Relaxed surfaces of CdMnTeO6 (P312)

Miller indices refer to the conventional cell with roughly a = 5.1 Å, c = 4.8 Å. A slab's termination, or an adsorbate's site, needn't be the most stable one. Unless it was free, the lattice is the bulk crystal's, which may come from another functional.

A (0001) slab (4 Cd, 4 Mn, 24 O and 4 Te atoms, net moment 12 μB), relaxed in RPBE:
36
Lattice="5.1469 0 0 0 8.9147 0 0 0 24.4565" pbc="T T F"
Cd 0.003 0.008 7.935
O 1.039 7.15 8.522
O 3.092 8.907 8.522
O 1.005 1.785 8.57
O 3.614 2.755 8.628
O 0.611 4.396 8.635
O 3.541 6.204 8.581
Te 2.593 1.532 9.732
Mn 5.134 3.005 9.695
Te 5.13 5.897 9.662
Mn 2.591 7.391 9.665
O 1.636 6.127 10.736
O 4.2 7.316 10.713
O 1.858 8.901 10.695
O 4.249 1.594 10.773
O 1.613 2.826 10.805
O 4.462 4.432 10.805
Cd 0.028 0.004 12.25
Cd 2.546 4.461 12.207
O 0.937 1.669 13.72
O 3.52 2.858 13.744
O 3.471 6.052 13.683
O 0.961 7.283 13.651
O 3.259 8.889 13.651
O 0.715 4.444 13.761
Te 5.128 5.99 14.725
Te 2.591 1.439 14.794
Mn 5.13 2.934 14.791
Mn 2.586 7.462 14.761
O 4.107 7.212 15.829
O 1.963 8.854 15.821
O 4.18 1.746 15.876
O 1.535 2.692 15.935
O 4.628 4.45 15.934
O 1.569 6.242 15.887
Cd 2.571 4.465 16.521

A (0001) slab with H added as an adsorbate (4 Cd, 1 H, 4 Mn, 24 O and 4 Te atoms, net moment 11 μB), relaxed in RPBE with the first 25 atoms held:
37
Lattice="5.1469 0 0 0 8.9147 0 0 0 24.4565" pbc="T T F"
Cd 0.003 0.008 6.685
O 1.005 1.785 7.32
O 3.541 6.204 7.331
O 1.039 7.15 7.272
O 3.092 8.907 7.272
O 3.614 2.755 7.378
O 0.611 4.396 7.385
Mn 5.134 3.005 8.445
Te 5.13 5.897 8.412
Mn 2.591 7.391 8.415
Te 2.593 1.532 8.482
O 1.858 8.901 9.445
O 4.249 1.594 9.523
O 1.636 6.127 9.486
O 4.2 7.316 9.463
O 1.613 2.826 9.555
O 4.462 4.432 9.555
Cd 0.028 0.004 11
Cd 2.546 4.461 10.957
O 3.471 6.052 12.433
O 0.961 7.283 12.401
O 3.259 8.889 12.401
O 0.937 1.669 12.47
O 3.52 2.858 12.494
O 0.715 4.444 12.511
Te 2.613 1.48 13.499
Te 5.145 5.97 13.486
Mn 2.61 7.397 13.457
Mn 5.142 2.924 13.555
O 4.202 1.679 14.621
O 1.607 6.228 14.633
O 4.119 7.245 14.554
O 1.527 2.669 14.708
O 4.632 4.434 14.709
O 1.913 8.831 14.66
H 0.933 8.874 14.733
Cd 2.573 4.437 15.298

A (0001) slab with H added as an adsorbate (4 Cd, 1 H, 4 Mn, 24 O and 4 Te atoms, net moment 11 μB), relaxed in RPBE with the first 25 atoms held:
37
Lattice="5.1469 0 0 0 8.9147 0 0 0 24.4565" pbc="T T F"
Cd 0.003 0.008 6.685
O 1.005 1.785 7.32
O 3.541 6.204 7.331
O 1.039 7.15 7.272
O 3.092 8.907 7.272
O 3.614 2.755 7.378
O 0.611 4.396 7.385
Mn 5.134 3.005 8.445
Te 5.13 5.897 8.412
Mn 2.591 7.391 8.415
Te 2.593 1.532 8.482
O 1.858 8.901 9.445
O 4.249 1.594 9.523
O 1.636 6.127 9.486
O 4.2 7.316 9.463
O 1.613 2.826 9.555
O 4.462 4.432 9.555
Cd 0.028 0.004 11
Cd 2.546 4.461 10.957
O 3.471 6.052 12.433
O 0.961 7.283 12.401
O 3.259 8.889 12.401
O 0.937 1.669 12.47
O 3.52 2.858 12.494
O 0.715 4.444 12.511
Te 5.135 5.929 13.438
Mn 5.118 2.894 13.547
Mn 2.514 7.514 13.455
Te 2.58 1.467 13.552
O 4.207 1.708 14.64
O 1.544 6.261 14.628
O 4.13 7.305 14.63
O 1.902 8.832 14.551
O 1.5 2.689 14.726
O 4.583 4.496 14.7
H 4.668 8.115 14.783
Cd 2.516 4.46 15.269
